Relaxed structures from a DFT study of H2 adsorbed on Si-terminated CoSi2(111)

They can include metastable forms and reference structures, such as a clean host or a free molecule. Learned potentials proposed many of the starting structures, and made any amorphous part.

A slab (Co36H2Si72), relaxed in rev-vdW-DF2 with the first 54 atoms held:
110
Lattice="11.3475 0 0 -5.6737 9.8272 0 0 0 27.5" pbc="T T F"
Si 0 2.184 6
Si 3.783 2.184 6
Si 7.565 2.184 6
Si -1.891 5.46 6
Si 1.891 5.46 6
Si 5.674 5.46 6
Si -3.782 8.735 6
Si 0 8.735 6
Si 3.783 8.735 6
Co 1.891 1.092 6.772
Co 5.674 1.092 6.772
Co 9.456 1.092 6.772
Co 0 4.368 6.772
Co 3.783 4.368 6.772
Co 7.565 4.368 6.772
Co -1.891 7.643 6.772
Co 1.891 7.643 6.772
Co 5.674 7.643 6.772
Si 0 0 7.544
Si 3.783 0 7.544
Si 7.565 0 7.544
Si -1.891 3.276 7.544
Si 1.891 3.276 7.544
Si 5.674 3.276 7.544
Si -3.783 6.552 7.544
Si 0 6.552 7.544
Si 3.783 6.552 7.544
Si 1.891 1.092 9.088
Si 5.674 1.092 9.088
Si 9.456 1.092 9.088
Si 0 4.368 9.088
Si 3.783 4.368 9.088
Si 7.565 4.368 9.088
Si -1.891 7.643 9.088
Si 1.891 7.643 9.088
Si 5.674 7.643 9.088
Co 0 0 9.861
Co 3.783 0 9.861
Co 7.565 0 9.861
Co -1.891 3.276 9.861
Co 1.891 3.276 9.861
Co 5.674 3.276 9.861
Co -3.783 6.552 9.861
Co 0 6.552 9.861
Co 3.783 6.552 9.861
Si 0 2.184 10.633
Si 3.783 2.184 10.633
Si 7.565 2.184 10.633
Si -1.891 5.46 10.633
Si 1.891 5.46 10.633
Si 5.674 5.46 10.633
Si -3.782 8.735 10.633
Si 0 8.735 10.633
Si 3.783 8.735 10.633
Si -1.855 3.255 12.193
Si 1.927 3.255 12.193
Si 5.71 3.255 12.193
Si -3.746 6.53 12.193
Si 0.036 6.531 12.193
Si 3.818 6.531 12.193
Si -5.638 9.806 12.193
Si -1.855 9.806 12.193
Si 1.927 9.806 12.193
Co 0.033 2.165 12.938
Co 3.816 2.165 12.938
Co 7.598 2.165 12.938
Co -1.858 5.441 12.938
Co 1.924 5.441 12.938
Co 5.707 5.441 12.938
Co -3.749 8.716 12.938
Co 0.033 8.716 12.938
Co 3.815 8.716 12.938
Si 1.919 1.076 13.712
Si 5.701 1.076 13.713
Si 9.484 1.076 13.712
Si 0.028 4.352 13.713
Si 3.81 4.352 13.713
Si 7.593 4.352 13.713
Si -1.864 7.627 13.713
Si 1.919 7.627 13.713
Si 5.701 7.627 13.713
Si 0.029 2.167 15.256
Si 3.812 2.167 15.256
Si 7.594 2.167 15.256
Si -1.862 5.443 15.256
Si 1.92 5.443 15.256
Si 5.703 5.443 15.256
Si -3.753 8.719 15.256
Si 0.029 8.719 15.256
Si 3.811 8.719 15.256
Co 1.919 1.076 16.014
Co 5.701 1.076 16.015
Co 9.484 1.076 16.014
Co 0.027 4.351 16.015
Co 3.81 4.352 16.015
Co 7.592 4.352 16.015
Co -1.864 7.627 16.016
Co 1.918 7.627 16.016
Co 5.701 7.628 16.016
Si -1.87 3.263 16.694
Si 1.914 3.263 16.694
Si 5.696 3.263 16.695
Si -3.76 6.539 16.695
Si 0.022 6.538 16.696
Si 3.804 6.539 16.695
Si -5.652 9.814 16.695
Si -1.87 9.815 16.695
Si 1.914 9.815 16.695
H 0.017 2.501 19.522
H 0.008 2.122 20.171

A slab (Co36H2Si72), relaxed in rev-vdW-DF2 with the first 54 atoms held:
110
Lattice="11.3475 0 0 -5.6737 9.8272 0 0 0 27.5" pbc="T T F"
Si 0 2.184 6
Si 3.783 2.184 6
Si 7.565 2.184 6
Si -1.891 5.46 6
Si 1.891 5.46 6
Si 5.674 5.46 6
Si -3.782 8.735 6
Si 0 8.735 6
Si 3.783 8.735 6
Co 1.891 1.092 6.772
Co 5.674 1.092 6.772
Co 9.456 1.092 6.772
Co 0 4.368 6.772
Co 3.783 4.368 6.772
Co 7.565 4.368 6.772
Co -1.891 7.643 6.772
Co 1.891 7.643 6.772
Co 5.674 7.643 6.772
Si 0 0 7.544
Si 3.783 0 7.544
Si 7.565 0 7.544
Si -1.891 3.276 7.544
Si 1.891 3.276 7.544
Si 5.674 3.276 7.544
Si -3.783 6.552 7.544
Si 0 6.552 7.544
Si 3.783 6.552 7.544
Si 1.891 1.092 9.088
Si 5.674 1.092 9.088
Si 9.456 1.092 9.088
Si 0 4.368 9.088
Si 3.783 4.368 9.088
Si 7.565 4.368 9.088
Si -1.891 7.643 9.088
Si 1.891 7.643 9.088
Si 5.674 7.643 9.088
Co 0 0 9.861
Co 3.783 0 9.861
Co 7.565 0 9.861
Co -1.891 3.276 9.861
Co 1.891 3.276 9.861
Co 5.674 3.276 9.861
Co -3.783 6.552 9.861
Co 0 6.552 9.861
Co 3.783 6.552 9.861
Si 0 2.184 10.633
Si 3.783 2.184 10.633
Si 7.565 2.184 10.633
Si -1.891 5.46 10.633
Si 1.891 5.46 10.633
Si 5.674 5.46 10.633
Si -3.782 8.735 10.633
Si 0 8.735 10.633
Si 3.783 8.735 10.633
Si -1.856 3.255 12.193
Si 1.927 3.255 12.193
Si 5.709 3.255 12.193
Si -3.747 6.531 12.193
Si 0.036 6.531 12.193
Si 3.818 6.531 12.193
Si -5.638 9.807 12.193
Si -1.855 9.807 12.193
Si 1.927 9.806 12.193
Co 0.032 2.165 12.938
Co 3.815 2.165 12.938
Co 7.597 2.165 12.938
Co -1.859 5.441 12.938
Co 1.924 5.441 12.938
Co 5.706 5.441 12.938
Co -3.75 8.716 12.937
Co 0.033 8.716 12.938
Co 3.815 8.716 12.938
Si 1.918 1.076 13.712
Si 5.701 1.076 13.713
Si 9.483 1.076 13.713
Si 0.027 4.352 13.713
Si 3.81 4.352 13.713
Si 7.592 4.352 13.713
Si -1.864 7.628 13.712
Si 1.919 7.628 13.713
Si 5.701 7.628 13.712
Si 0.028 2.167 15.256
Si 3.811 2.167 15.255
Si 7.593 2.167 15.255
Si -1.863 5.443 15.255
Si 1.919 5.443 15.256
Si 5.702 5.443 15.256
Si -3.754 8.719 15.256
Si 0.028 8.719 15.256
Si 3.811 8.719 15.256
Co 1.918 1.076 16.014
Co 5.701 1.076 16.015
Co 9.483 1.076 16.015
Co 0.027 4.352 16.016
Co 3.809 4.352 16.016
Co 7.592 4.351 16.015
Co -1.865 7.628 16.015
Co 1.918 7.628 16.016
Co 5.701 7.628 16.015
Si -1.87 3.263 16.695
Si 1.913 3.263 16.695
Si 5.695 3.263 16.695
Si -3.761 6.538 16.693
Si 0.021 6.539 16.695
Si 3.804 6.539 16.695
Si -5.653 9.815 16.695
Si -1.869 9.815 16.694
Si 1.913 9.815 16.695
H -3.723 8.543 19.48
H -3.742 8.769 20.196

A slab (Co36H2Si72), relaxed in rev-vdW-DF2 with the first 54 atoms held:
110
Lattice="11.3475 0 0 -5.6737 9.8272 0 0 0 27.5" pbc="T T F"
Si 0 2.184 6
Si 3.783 2.184 6
Si 7.565 2.184 6
Si -1.891 5.46 6
Si 1.891 5.46 6
Si 5.674 5.46 6
Si -3.782 8.735 6
Si 0 8.735 6
Si 3.783 8.735 6
Co 1.891 1.092 6.772
Co 5.674 1.092 6.772
Co 9.456 1.092 6.772
Co 0 4.368 6.772
Co 3.783 4.368 6.772
Co 7.565 4.368 6.772
Co -1.891 7.643 6.772
Co 1.891 7.643 6.772
Co 5.674 7.643 6.772
Si 0 0 7.544
Si 3.783 0 7.544
Si 7.565 0 7.544
Si -1.891 3.276 7.544
Si 1.891 3.276 7.544
Si 5.674 3.276 7.544
Si -3.783 6.552 7.544
Si 0 6.552 7.544
Si 3.783 6.552 7.544
Si 1.891 1.092 9.088
Si 5.674 1.092 9.088
Si 9.456 1.092 9.088
Si 0 4.368 9.088
Si 3.783 4.368 9.088
Si 7.565 4.368 9.088
Si -1.891 7.643 9.088
Si 1.891 7.643 9.088
Si 5.674 7.643 9.088
Co 0 0 9.861
Co 3.783 0 9.861
Co 7.565 0 9.861
Co -1.891 3.276 9.861
Co 1.891 3.276 9.861
Co 5.674 3.276 9.861
Co -3.783 6.552 9.861
Co 0 6.552 9.861
Co 3.783 6.552 9.861
Si 0 2.184 10.633
Si 3.783 2.184 10.633
Si 7.565 2.184 10.633
Si -1.891 5.46 10.633
Si 1.891 5.46 10.633
Si 5.674 5.46 10.633
Si -3.782 8.735 10.633
Si 0 8.735 10.633
Si 3.783 8.735 10.633
Si -1.855 3.255 12.193
Si 1.927 3.255 12.193
Si 5.71 3.255 12.193
Si -3.747 6.531 12.193
Si 0.036 6.531 12.193
Si 3.818 6.531 12.193
Si -5.638 9.806 12.193
Si -1.855 9.807 12.193
Si 1.927 9.806 12.193
Co 0.033 2.165 12.938
Co 3.815 2.165 12.938
Co 7.598 2.165 12.938
Co -1.859 5.441 12.938
Co 1.924 5.441 12.938
Co 5.706 5.441 12.938
Co -3.75 8.716 12.938
Co 0.033 8.717 12.938
Co 3.815 8.716 12.938
Si 1.919 1.076 13.713
Si 5.701 1.076 13.713
Si 9.484 1.076 13.713
Si 0.028 4.352 13.712
Si 3.81 4.352 13.713
Si 7.592 4.352 13.713
Si -1.864 7.628 13.712
Si 1.919 7.627 13.713
Si 5.701 7.627 13.713
Si 0.029 2.167 15.255
Si 3.811 2.167 15.256
Si 7.594 2.167 15.256
Si -1.862 5.443 15.256
Si 1.92 5.443 15.256
Si 5.703 5.443 15.256
Si -3.754 8.719 15.255
Si 0.029 8.719 15.256
Si 3.811 8.718 15.256
Co 1.918 1.076 16.015
Co 5.701 1.076 16.016
Co 9.483 1.076 16.015
Co 0.027 4.352 16.014
Co 3.81 4.352 16.016
Co 7.593 4.352 16.015
Co -1.864 7.628 16.014
Co 1.918 7.628 16.016
Co 5.701 7.628 16.015
Si -1.869 3.262 16.694
Si 1.913 3.263 16.695
Si 5.696 3.264 16.696
Si -3.761 6.54 16.694
Si 0.021 6.539 16.695
Si 3.804 6.539 16.695
Si -5.652 9.815 16.695
Si -1.87 9.814 16.695
Si 1.913 9.815 16.695
H -2.229 5.242 19.531
H -1.82 5.507 20.103

A slab (Co36H2Si72), relaxed in rev-vdW-DF2 with the first 54 atoms held:
110
Lattice="11.3475 0 0 -5.6737 9.8272 0 0 0 27.5" pbc="T T F"
Si 0 2.184 6
Si 3.783 2.184 6
Si 7.565 2.184 6
Si -1.891 5.46 6
Si 1.891 5.46 6
Si 5.674 5.46 6
Si -3.782 8.735 6
Si 0 8.735 6
Si 3.783 8.735 6
Co 1.891 1.092 6.772
Co 5.674 1.092 6.772
Co 9.456 1.092 6.772
Co 0 4.368 6.772
Co 3.783 4.368 6.772
Co 7.565 4.368 6.772
Co -1.891 7.643 6.772
Co 1.891 7.643 6.772
Co 5.674 7.643 6.772
Si 0 0 7.544
Si 3.783 0 7.544
Si 7.565 0 7.544
Si -1.891 3.276 7.544
Si 1.891 3.276 7.544
Si 5.674 3.276 7.544
Si -3.783 6.552 7.544
Si 0 6.552 7.544
Si 3.783 6.552 7.544
Si 1.891 1.092 9.088
Si 5.674 1.092 9.088
Si 9.456 1.092 9.088
Si 0 4.368 9.088
Si 3.783 4.368 9.088
Si 7.565 4.368 9.088
Si -1.891 7.643 9.088
Si 1.891 7.643 9.088
Si 5.674 7.643 9.088
Co 0 0 9.861
Co 3.783 0 9.861
Co 7.565 0 9.861
Co -1.891 3.276 9.861
Co 1.891 3.276 9.861
Co 5.674 3.276 9.861
Co -3.783 6.552 9.861
Co 0 6.552 9.861
Co 3.783 6.552 9.861
Si 0 2.184 10.633
Si 3.783 2.184 10.633
Si 7.565 2.184 10.633
Si -1.891 5.46 10.633
Si 1.891 5.46 10.633
Si 5.674 5.46 10.633
Si -3.782 8.735 10.633
Si 0 8.735 10.633
Si 3.783 8.735 10.633
Si -1.855 3.255 12.193
Si 1.927 3.255 12.193
Si 5.71 3.255 12.193
Si -3.746 6.53 12.193
Si 0.036 6.53 12.193
Si 3.818 6.53 12.193
Si -5.637 9.806 12.193
Si -1.855 9.806 12.193
Si 1.927 9.806 12.193
Co 0.033 2.165 12.938
Co 3.815 2.164 12.938
Co 7.598 2.165 12.938
Co -1.858 5.44 12.938
Co 1.924 5.44 12.938
Co 5.707 5.44 12.938
Co -3.749 8.716 12.938
Co 0.033 8.716 12.938
Co 3.815 8.716 12.938
Si 1.919 1.076 13.713
Si 5.701 1.076 13.713
Si 9.484 1.076 13.712
Si 0.028 4.351 13.713
Si 3.81 4.351 13.713
Si 7.593 4.351 13.713
Si -1.863 7.627 13.713
Si 1.919 7.627 13.713
Si 5.702 7.627 13.712
Si 0.029 2.167 15.256
Si 3.811 2.166 15.256
Si 7.594 2.167 15.255
Si -1.862 5.442 15.256
Si 1.92 5.442 15.255
Si 5.703 5.442 15.255
Si -3.753 8.718 15.256
Si 0.029 8.718 15.255
Si 3.812 8.718 15.256
Co 1.919 1.076 16.016
Co 5.701 1.076 16.015
Co 9.484 1.076 16.014
Co 0.027 4.351 16.016
Co 3.81 4.351 16.015
Co 7.592 4.351 16.015
Co -1.864 7.627 16.016
Co 1.919 7.627 16.015
Co 5.701 7.627 16.014
Si -1.869 3.262 16.695
Si 1.913 3.263 16.695
Si 5.696 3.263 16.695
Si -3.761 6.539 16.695
Si 0.023 6.539 16.695
Si 3.805 6.537 16.693
Si -5.652 9.814 16.696
Si -1.869 9.814 16.695
Si 1.913 9.815 16.693
H 3.388 8.469 19.529
H 3.783 8.693 20.129

A slab (Co36H2Si72), relaxed in rev-vdW-DF2 with the first 54 atoms held:
110
Lattice="11.3475 0 0 -5.6737 9.8272 0 0 0 27.5" pbc="T T F"
Si 0 2.184 6
Si 3.783 2.184 6
Si 7.565 2.184 6
Si -1.891 5.46 6
Si 1.891 5.46 6
Si 5.674 5.46 6
Si -3.782 8.735 6
Si 0 8.735 6
Si 3.783 8.735 6
Co 1.891 1.092 6.772
Co 5.674 1.092 6.772
Co 9.456 1.092 6.772
Co 0 4.368 6.772
Co 3.783 4.368 6.772
Co 7.565 4.368 6.772
Co -1.891 7.643 6.772
Co 1.891 7.643 6.772
Co 5.674 7.643 6.772
Si 0 0 7.544
Si 3.783 0 7.544
Si 7.565 0 7.544
Si -1.891 3.276 7.544
Si 1.891 3.276 7.544
Si 5.674 3.276 7.544
Si -3.783 6.552 7.544
Si 0 6.552 7.544
Si 3.783 6.552 7.544
Si 1.891 1.092 9.088
Si 5.674 1.092 9.088
Si 9.456 1.092 9.088
Si 0 4.368 9.088
Si 3.783 4.368 9.088
Si 7.565 4.368 9.088
Si -1.891 7.643 9.088
Si 1.891 7.643 9.088
Si 5.674 7.643 9.088
Co 0 0 9.861
Co 3.783 0 9.861
Co 7.565 0 9.861
Co -1.891 3.276 9.861
Co 1.891 3.276 9.861
Co 5.674 3.276 9.861
Co -3.783 6.552 9.861
Co 0 6.552 9.861
Co 3.783 6.552 9.861
Si 0 2.184 10.633
Si 3.783 2.184 10.633
Si 7.565 2.184 10.633
Si -1.891 5.46 10.633
Si 1.891 5.46 10.633
Si 5.674 5.46 10.633
Si -3.782 8.735 10.633
Si 0 8.735 10.633
Si 3.783 8.735 10.633
Si -1.855 3.255 12.193
Si 1.927 3.255 12.193
Si 5.71 3.255 12.193
Si -3.746 6.531 12.193
Si 0.036 6.531 12.193
Si 3.819 6.531 12.193
Si -5.637 9.807 12.193
Si -1.855 9.807 12.193
Si 1.927 9.807 12.193
Co 0.033 2.165 12.938
Co 3.815 2.165 12.938
Co 7.598 2.165 12.938
Co -1.858 5.441 12.938
Co 1.924 5.44 12.937
Co 5.707 5.441 12.938
Co -3.749 8.716 12.938
Co 0.033 8.717 12.937
Co 3.816 8.717 12.937
Si 1.919 1.076 13.713
Si 5.702 1.076 13.713
Si 9.484 1.076 13.713
Si 0.028 4.352 13.713
Si 3.81 4.352 13.713
Si 7.593 4.352 13.713
Si -1.864 7.628 13.713
Si 1.919 7.628 13.711
Si 5.702 7.628 13.713
Si 0.029 2.167 15.256
Si 3.812 2.167 15.256
Si 7.594 2.168 15.256
Si -1.862 5.443 15.256
Si 1.92 5.443 15.255
Si 5.703 5.443 15.256
Si -3.753 8.719 15.256
Si 0.029 8.719 15.255
Si 3.812 8.719 15.255
Co 1.919 1.076 16.016
Co 5.701 1.076 16.015
Co 9.484 1.076 16.015
Co 0.028 4.352 16.016
Co 3.81 4.352 16.015
Co 7.593 4.352 16.016
Co -1.864 7.628 16.016
Co 1.919 7.628 16.012
Co 5.701 7.628 16.015
Si -1.869 3.263 16.695
Si 1.913 3.263 16.695
Si 5.696 3.263 16.695
Si -3.76 6.539 16.695
Si 0.023 6.539 16.694
Si 3.805 6.539 16.693
Si -5.652 9.815 16.696
Si -1.869 9.815 16.695
Si 1.913 9.815 16.692
H 2.001 7.816 19.711
H 2.031 7.883 20.46
